Relaxed structures from a DFT study of interstitial Ta at the 30° Shockley partial in Si (Fd-3m)

They can include metastable forms and reference structures, such as a clean host or a free molecule. Learned potentials proposed many of the starting structures, and made any amorphous part.

The defect in the dipole's cell (Si576Ta, charge +1), relaxed in r2SCAN:
577
Lattice="20.5541 -18.8822 0.9265 19.5229 18.8822 -0.7957 0 0 15.3992" pbc="T T T"
Si 11.999 9.035 -0.306
Si 27.569 9.825 -0.264
Si 25.383 6.672 -0.179
Si 25.364 9.021 -0.184
Si 14.242 9.806 -0.192
Si 21.018 2.741 -0.053
Si 16.55 3.53 -0.088
Si 23.225 3.531 -0.08
Si 16.502 5.886 -0.15
Si 23.174 5.883 -0.128
Si 18.727 6.666 -0.123
Si 18.712 9.022 -0.134
Si 20.934 9.806 -0.132
Si 14.296 12.172 -0.118
Si 20.944 12.162 -0.099
Si 23.162 12.95 -0.128
Si 16.527 12.953 -0.095
Si 23.195 15.306 -0.062
Si 16.564 15.311 -0.03
Si 18.808 16.11 -0.015
Si 12.378 -0.411 0.138
Si 14.55 0.388 0.065
Si 21.116 0.387 0.052
Si 25.769 -2.744 0.212
Si 12.421 -2.778 0.264
Si 28.066 -6.687 0.41
Si 10.289 -6.035 0.436
Si 10.283 -3.726 0.436
Si 8.049 -6.726 0.557
Si 30.308 -5.954 0.669
Si 30.371 -3.549 0.71
Si 5.879 -2.772 0.673
Si 32.643 -2.724 0.948
Si 5.952 -0.392 0.851
Si 3.787 0.41 0.943
Si 39.556 -0.406 1.071
Si 37.367 0.402 1.132
Si 4.063 2.764 1.165
Si 6.332 3.528 1.245
Si 32.813 -0.37 1.294
Si 6.374 5.892 1.321
Si 33.115 3.61 1.436
Si 33.134 5.949 1.48
Si 8.625 6.641 1.522
Si 30.905 2.88 1.648
Si 28.702 6.717 1.606
Si 28.689 9.055 1.631
Si 10.888 9.8 1.613
Si 9.185 -0.624 1.717
Si 10.949 2.695 1.68
Si 13.137 5.881 1.684
Si 26.507 5.894 1.73
Si 15.366 9.024 1.747
Si 24.255 9.801 1.75
Si 24.35 2.745 1.842
Si 13.172 3.516 1.76
Si 26.55 3.539 1.773
Si 19.844 5.88 1.809
Si 15.37 6.663 1.761
Si 22.06 6.664 1.797
Si 22.041 9.017 1.789
Si 17.596 9.807 1.789
Si 24.256 12.15 1.778
Si 17.625 12.166 1.832
Si 19.85 12.953 1.839
Si 28.824 -0.348 1.919
Si 24.477 0.39 1.923
Si 17.679 2.743 1.859
Si 19.896 3.526 1.862
Si 19.889 15.31 1.907
Si 22.115 16.108 1.886
Si 15.594 -0.4 2.038
Si 22.272 -0.4 1.965
Si 11.245 0.368 2.035
Si 17.799 0.391 1.997
Si 17.965 -16.111 2.1
Si 20.191 -15.318 2.081
Si 20.179 -3.536 2.102
Si 15.722 -2.754 2.124
Si 22.399 -2.752 2.1
Si 20.239 -12.961 2.152
Si 15.822 -12.156 2.206
Si 22.468 -12.179 2.168
Si 15.822 -9.807 2.23
Si 22.482 -9.82 2.196
Si 18.037 -9.025 2.191
Si 24.715 -9.042 2.244
Si 18.014 -6.672 2.177
Si 24.7 -6.68 2.22
Si 13.569 -5.905 2.242
Si 20.231 -5.89 2.165
Si 13.524 -3.552 2.19
Si 26.868 -3.538 2.199
Si 11.388 -9.065 2.349
Si 26.934 -5.899 2.306
Si 9.17 -2.884 2.328
Si 30.889 0.622 2.264
Si 29.201 -9.86 2.411
Si 11.375 -6.727 2.372
Si 29.06 -2.663 2.365
Si 6.944 -5.956 2.502
Si 6.962 -3.617 2.548
Si 31.497 -6.716 2.556
Si 33.729 -5.927 2.714
Si 7.256 0.364 2.699
Si 33.804 -3.572 2.795
Si 36.048 -2.776 2.843
Si 2.719 -0.406 2.863
Si 0.529 0.4 2.917
Si 36.293 -0.417 3.047
Si 34.129 0.385 3.138
Si 7.476 2.704 3.153
Si 34.2 2.767 3.311
Si 32.028 6.718 3.425
Si 9.747 3.429 3.538
Si 29.791 3.72 3.541
Si 9.753 5.819 3.482
Si 29.788 6.028 3.543
Si 11.993 6.63 3.592
Si 12.006 9.003 3.56
Si 27.583 9.81 3.584
Si 14.316 2.737 3.728
Si 27.651 2.776 3.705
Si 16.497 5.88 3.702
Si 23.183 5.883 3.718
Si 18.723 6.664 3.727
Si 25.393 6.677 3.662
Si 18.711 9.021 3.716
Si 25.37 9.026 3.662
Si 14.241 9.797 3.665
Si 20.935 9.807 3.718
Si 14.277 12.163 3.716
Si 23.174 12.951 3.721
Si 27.688 0.409 3.827
Si 21.025 2.742 3.793
Si 16.543 3.523 3.765
Si 23.233 3.53 3.765
Si 20.954 12.164 3.752
Si 16.513 12.949 3.76
Si 16.574 15.307 3.84
Si 23.216 15.309 3.783
Si 18.953 -0.396 3.911
Si 25.518 -0.397 3.899
Si 14.436 0.387 3.946
Si 21.157 0.39 3.887
Si 18.805 16.107 3.853
Si 21.276 -16.114 3.999
Si 16.884 -15.312 4.049
Si 23.518 -15.322 4.023
Si 16.845 -3.539 4.046
Si 19.053 -2.749 4.015
Si 12.224 -0.428 4.046
Si 16.917 -12.956 4.113
Si 23.574 -12.963 4.096
Si 19.136 -12.172 4.086
Si 19.143 -9.815 4.114
Si 21.366 -9.034 4.117
Si 21.344 -6.677 4.1
Si 16.9 -5.891 4.102
Si 23.569 -5.899 4.129
Si 23.512 -3.543 4.055
Si 12.414 -2.774 4.121
Si 25.728 -2.746 4.093
Si 25.816 -12.189 4.162
Si 12.509 -9.833 4.245
Si 25.84 -9.822 4.183
Si 14.713 -9.028 4.164
Si 14.691 -6.679 4.154
Si 28.082 -9.045 4.304
Si 28.093 -6.666 4.256
Si 10.245 -5.915 4.293
Si 10.224 -3.554 4.3
Si 30.356 -3.461 4.292
Si 8.047 -6.726 4.409
Si 30.333 -5.85 4.386
Si 5.919 -2.792 4.515
Si 6.133 -0.43 4.639
Si 32.638 -2.735 4.669
Si 3.926 0.392 4.748
Si 30.935 0.613 4.716
Si 32.986 -0.404 5.031
Si 39.496 -0.406 4.962
Si 37.303 0.399 5.029
Si 4.083 2.756 5.004
Si 6.346 3.519 5.078
Si 6.384 5.887 5.161
Si 33.133 3.614 5.255
Si 33.14 5.952 5.325
Si 30.932 2.867 5.37
Si 8.63 6.643 5.366
Si 10.875 9.836 5.441
Si 10.921 2.679 5.547
Si 13.131 5.859 5.546
Si 28.697 6.725 5.505
Si 28.689 9.061 5.506
Si 13.159 3.494 5.621
Si 26.533 3.561 5.622
Si 26.497 5.91 5.586
Si 15.365 6.651 5.614
Si 22.063 6.663 5.643
Si 15.365 9.012 5.596
Si 22.041 9.015 5.637
Si 17.596 9.799 5.64
Si 24.255 9.797 5.599
Si 24.254 12.145 5.634
Si 28.983 -0.353 5.678
Si 17.684 2.743 5.705
Si 24.34 2.75 5.7
Si 19.9 3.527 5.708
Si 19.847 5.88 5.656
Si 17.623 12.158 5.676
Si 19.85 12.95 5.686
Si 22.131 16.108 5.731
Si 15.63 -0.4 5.842
Si 22.238 -0.399 5.844
Si 17.826 0.391 5.818
Si 24.433 0.397 5.816
Si 19.907 15.307 5.755
Si 20.184 -15.317 5.938
Si 17.956 -16.114 5.958
Si 20.235 -12.96 6.005
Si 22.465 -12.173 6.021
Si 22.483 -9.814 6.046
Si 18.036 -9.025 6.043
Si 18.008 -6.673 6.03
Si 20.224 -5.891 6.017
Si 13.532 -3.556 6.038
Si 20.162 -3.537 5.955
Si 26.911 -3.514 6.046
Si 15.729 -2.754 5.964
Si 22.373 -2.752 5.955
Si 11.088 0.347 5.987
Si 15.826 -12.154 6.051
Si 15.821 -9.805 6.08
Si 24.717 -9.034 6.094
Si 24.709 -6.672 6.068
Si 13.575 -5.908 6.084
Si 26.944 -5.881 6.145
Si 29.146 -2.687 6.119
Si 11.389 -9.066 6.174
Si 11.379 -6.73 6.173
Si 29.201 -9.857 6.255
Si 31.449 -6.663 6.349
Si 9.143 -2.874 6.306
Si 6.939 -5.96 6.357
Si 6.943 -3.623 6.427
Si 33.694 -5.903 6.541
Si 33.739 -3.535 6.608
Si 36 -2.764 6.683
Si 2.78 -0.404 6.66
Si 0.588 0.4 6.726
Si 7.091 0.394 6.654
Si 36.156 -0.401 6.938
Si 9.141 -0.622 6.962
Si 33.949 0.422 7.043
Si 7.448 2.725 7.023
Si 34.16 2.784 7.166
Si 9.745 5.83 7.334
Si 32.03 6.719 7.272
Si 9.732 3.441 7.394
Si 29.849 3.549 7.374
Si 29.831 5.909 7.384
Si 11.983 6.65 7.436
Si 11.993 9.032 7.392
Si 27.569 9.825 7.436
Si 27.651 2.79 7.537
Si 25.382 6.675 7.519
Si 25.364 9.022 7.515
Si 14.236 9.803 7.503
Si 14.266 12.168 7.533
Si 27.825 0.45 7.595
Si 14.333 2.731 7.576
Si 21.016 2.742 7.647
Si 16.552 3.527 7.613
Si 23.223 3.533 7.619
Si 16.504 5.882 7.551
Si 23.173 5.885 7.571
Si 18.729 6.663 7.577
Si 18.714 9.019 7.567
Si 20.936 9.804 7.569
Si 20.946 12.161 7.603
Si 23.164 12.949 7.574
Si 16.505 12.951 7.595
Si 23.199 15.305 7.64
Si 25.622 -0.386 7.714
Si 16.564 15.31 7.662
Si 18.806 16.107 7.689
Si 21.291 -16.114 7.842
Si 12.379 -0.412 7.839
Si 18.91 -0.398 7.775
Si 14.551 0.385 7.766
Si 21.113 0.389 7.752
Si 16.862 -15.316 7.901
Si 23.531 -15.323 7.864
Si 23.58 -12.963 7.94
Si 19.131 -12.173 7.938
Si 21.346 -6.675 7.947
Si 16.835 -3.537 7.9
Si 23.508 -3.535 7.893
Si 19.041 -2.75 7.871
Si 25.726 -2.736 7.913
Si 16.908 -12.959 7.964
Si 25.823 -12.193 8.005
Si 19.143 -9.816 7.963
Si 25.842 -9.824 8.029
Si 14.707 -9.032 8.015
Si 21.366 -9.032 7.966
Si 14.68 -6.682 8.008
Si 16.89 -5.891 7.955
Si 23.57 -5.892 7.971
Si 12.422 -2.779 7.964
Si 12.494 -9.817 8.095
Si 28.08 -9.041 8.148
Si 28.084 -6.66 8.102
Si 10.29 -6.035 8.136
Si 10.284 -3.727 8.136
Si 30.338 -3.45 8.111
Si 30.319 -5.839 8.229
Si 8.05 -6.726 8.258
Si 5.881 -2.773 8.375
Si 32.603 -2.715 8.522
Si 5.952 -0.392 8.552
Si 3.788 0.411 8.644
Si 39.554 -0.407 8.77
Si 37.364 0.399 8.822
Si 4.065 2.766 8.865
Si 6.333 3.532 8.944
Si 32.822 -0.377 8.978
Si 6.376 5.897 9.019
Si 33.115 3.613 9.13
Si 33.134 5.951 9.179
Si 8.625 6.651 9.219
Si 30.907 2.878 9.344
Si 28.702 6.717 9.307
Si 28.69 9.056 9.332
Si 10.87 9.85 9.286
Si 9.186 -0.625 9.417
Si 10.949 2.693 9.38
Si 13.138 5.877 9.382
Si 26.504 5.903 9.432
Si 15.363 9.023 9.438
Si 24.347 2.75 9.543
Si 13.174 3.514 9.462
Si 26.543 3.552 9.476
Si 19.845 5.879 9.51
Si 15.37 6.662 9.46
Si 22.061 6.664 9.499
Si 22.042 9.016 9.49
Si 17.594 9.805 9.487
Si 24.256 9.8 9.451
Si 24.258 12.148 9.479
Si 17.611 12.164 9.52
Si 19.84 12.952 9.536
Si 28.806 -0.31 9.603
Si 24.47 0.397 9.625
Si 17.68 2.742 9.561
Si 19.896 3.526 9.563
Si 19.89 15.309 9.605
Si 22.115 16.107 9.588
Si 15.595 -0.401 9.74
Si 22.267 -0.398 9.666
Si 11.246 0.367 9.736
Si 17.8 0.39 9.699
Si 17.966 -16.114 9.797
Si 20.191 -15.318 9.78
Si 20.169 -3.535 9.803
Si 15.723 -2.755 9.825
Si 22.384 -2.751 9.803
Si 29.021 -2.64 9.846
Si 20.239 -12.961 9.851
Si 15.822 -12.155 9.905
Si 22.469 -12.177 9.867
Si 15.821 -9.807 9.929
Si 22.482 -9.818 9.894
Si 18.037 -9.025 9.891
Si 24.713 -9.037 9.939
Si 18.013 -6.672 9.877
Si 24.693 -6.676 9.914
Si 13.57 -5.906 9.942
Si 20.229 -5.889 9.865
Si 13.525 -3.553 9.891
Si 26.84 -3.531 9.881
Si 30.894 0.616 9.949
Si 11.389 -9.065 10.049
Si 26.921 -5.889 9.988
Si 9.171 -2.884 10.029
Si 29.199 -9.847 10.102
Si 11.376 -6.727 10.072
Si 31.454 -6.644 10.196
Si 6.945 -5.956 10.203
Si 6.964 -3.618 10.249
Si 33.704 -5.914 10.372
Si 33.749 -3.557 10.414
Si 7.257 0.365 10.399
Si 36.013 -2.769 10.515
Si 2.718 -0.406 10.562
Si 0.528 0.401 10.614
Si 36.29 -0.416 10.738
Si 34.127 0.391 10.823
Si 7.477 2.707 10.852
Si 34.2 2.771 11.005
Si 32.029 6.717 11.124
Si 9.747 3.433 11.236
Si 29.793 3.717 11.238
Si 9.751 5.825 11.176
Si 29.79 6.026 11.243
Si 12.002 9.024 11.22
Si 11.989 6.642 11.281
Si 27.584 9.81 11.285
Si 14.318 2.736 11.428
Si 27.649 2.782 11.402
Si 16.497 5.882 11.401
Si 23.183 5.884 11.42
Si 18.723 6.664 11.427
Si 25.393 6.677 11.367
Si 18.71 9.021 11.414
Si 25.37 9.026 11.365
Si 14.239 9.804 11.354
Si 20.934 9.806 11.417
Si 14.257 12.17 11.376
Si 20.949 12.163 11.448
Si 23.171 12.951 11.42
Si 27.686 0.42 11.524
Si 21.026 2.742 11.496
Si 16.543 3.524 11.465
Si 23.233 3.53 11.468
Si 16.498 12.947 11.45
Si 16.551 15.306 11.505
Si 23.217 15.309 11.483
Si 18.792 16.107 11.544
Si 18.954 -0.396 11.614
Si 25.519 -0.392 11.596
Si 14.437 0.386 11.647
Si 21.157 0.39 11.59
Si 21.277 -16.113 11.698
Si 16.884 -15.311 11.744
Si 23.52 -15.318 11.723
Si 16.846 -3.54 11.749
Si 23.507 -3.541 11.75
Si 30.282 -3.343 11.727
Si 19.052 -2.75 11.72
Si 12.225 -0.429 11.746
Si 16.917 -12.955 11.811
Si 23.577 -12.957 11.795
Si 19.137 -12.171 11.785
Si 19.143 -9.814 11.813
Si 21.367 -9.032 11.816
Si 21.346 -6.676 11.8
Si 16.901 -5.892 11.803
Si 23.571 -5.896 11.828
Si 12.415 -2.775 11.822
Si 25.72 -2.74 11.782
Si 25.82 -12.178 11.86
Si 12.509 -9.834 11.945
Si 25.844 -9.807 11.878
Si 14.714 -9.028 11.865
Si 14.692 -6.68 11.855
Si 28.082 -6.624 11.945
Si 28.085 -9.015 11.989
Si 10.246 -5.915 11.994
Si 30.283 -5.709 11.996
Si 10.225 -3.554 12.001
Si 8.048 -6.726 12.109
Si 5.92 -2.791 12.215
Si 32.568 -2.678 12.25
Si 6.133 -0.429 12.338
Si 3.925 0.393 12.446
Si 30.938 0.611 12.4
Si 32.995 -0.396 12.723
Si 39.493 -0.406 12.659
Si 37.302 0.403 12.72
Si 4.083 2.757 12.703
Si 6.346 3.52 12.777
Si 6.382 5.889 12.859
Si 33.134 3.614 12.953
Si 33.141 5.951 13.026
Si 30.936 2.862 13.069
Si 8.629 6.644 13.063
Si 10.864 9.8 13.118
Si 10.921 2.681 13.245
Si 13.129 5.867 13.236
Si 28.698 6.722 13.205
Si 28.689 9.059 13.205
Si 13.158 3.499 13.316
Si 26.539 3.553 13.328
Si 26.5 5.904 13.29
Si 15.363 6.658 13.311
Si 22.063 6.664 13.344
Si 15.362 9.022 13.291
Si 22.04 9.016 13.337
Si 17.595 9.802 13.337
Si 24.255 9.798 13.3
Si 24.252 12.146 13.332
Si 28.996 -0.37 13.351
Si 17.684 2.744 13.406
Si 24.343 2.748 13.401
Si 19.9 3.527 13.41
Si 19.847 5.881 13.357
Si 17.617 12.161 13.369
Si 19.846 12.951 13.381
Si 19.899 15.308 13.447
Si 22.126 16.109 13.426
Si 15.631 -0.401 13.543
Si 22.244 -0.401 13.546
Si 17.826 0.392 13.519
Si 24.439 0.394 13.519
Si 20.184 -15.316 13.636
Si 17.955 -16.11 13.655
Si 20.235 -12.959 13.704
Si 22.465 -12.172 13.72
Si 22.485 -9.813 13.744
Si 18.038 -9.025 13.743
Si 18.011 -6.673 13.731
Si 20.227 -5.891 13.718
Si 13.533 -3.556 13.739
Si 20.169 -3.537 13.658
Si 26.928 -3.518 13.711
Si 15.729 -2.754 13.666
Si 22.384 -2.753 13.659
Si 29.157 -2.705 13.698
Si 11.087 0.348 13.686
Si 15.827 -12.154 13.751
Si 15.823 -9.806 13.78
Si 24.719 -9.033 13.793
Si 24.713 -6.67 13.769
Si 13.575 -5.908 13.784
Si 26.948 -5.879 13.848
Si 29.176 -9.851 13.945
Si 11.389 -9.067 13.875
Si 11.379 -6.731 13.873
Ta 31.395 -4.222 14.008
Si 9.143 -2.873 14.006
Si 6.938 -5.959 14.056
Si 6.944 -3.622 14.127
Si 31.497 -6.716 14.155
Si 33.768 -5.94 14.269
Si 33.798 -3.534 14.406
Si 36.032 -2.732 14.366
Si 2.779 -0.404 14.358
Si 0.586 0.4 14.423
Si 7.091 0.395 14.352
Si 36.158 -0.375 14.64
Si 9.14 -0.621 14.661
Si 7.447 2.726 14.722
Si 33.94 0.418 14.752
Si 34.155 2.784 14.868
Si 9.745 5.833 15.032
Si 32.031 6.717 14.972
Si 9.732 3.443 15.092
Si 29.852 3.544 15.072
Si 29.832 5.905 15.083
Si 11.985 6.65 15.128
Si 27.662 2.761 15.238
Si 27.85 0.411 15.294
Si 14.331 2.735 15.273
Si 25.636 -0.394 15.412
Si 21.288 -16.115 15.541
Si 18.912 -0.398 15.475
Si 16.861 -15.318 15.601
Si 23.528 -15.325 15.563
Si 23.577 -12.967 15.639
Si 19.131 -12.174 15.637
Si 21.352 -6.674 15.648
Si 16.838 -3.537 15.601
Si 23.538 -3.535 15.592
Si 19.045 -2.751 15.572
Si 16.908 -12.96 15.664
Si 25.819 -12.2 15.706
Si 19.144 -9.816 15.663
Si 25.834 -9.834 15.73
Si 14.707 -9.033 15.715
Si 21.369 -9.032 15.667
Si 14.681 -6.683 15.708
Si 16.891 -5.891 15.654
Si 23.579 -5.892 15.675
Si 12.494 -9.819 15.795
Si 28.072 -9.059 15.855
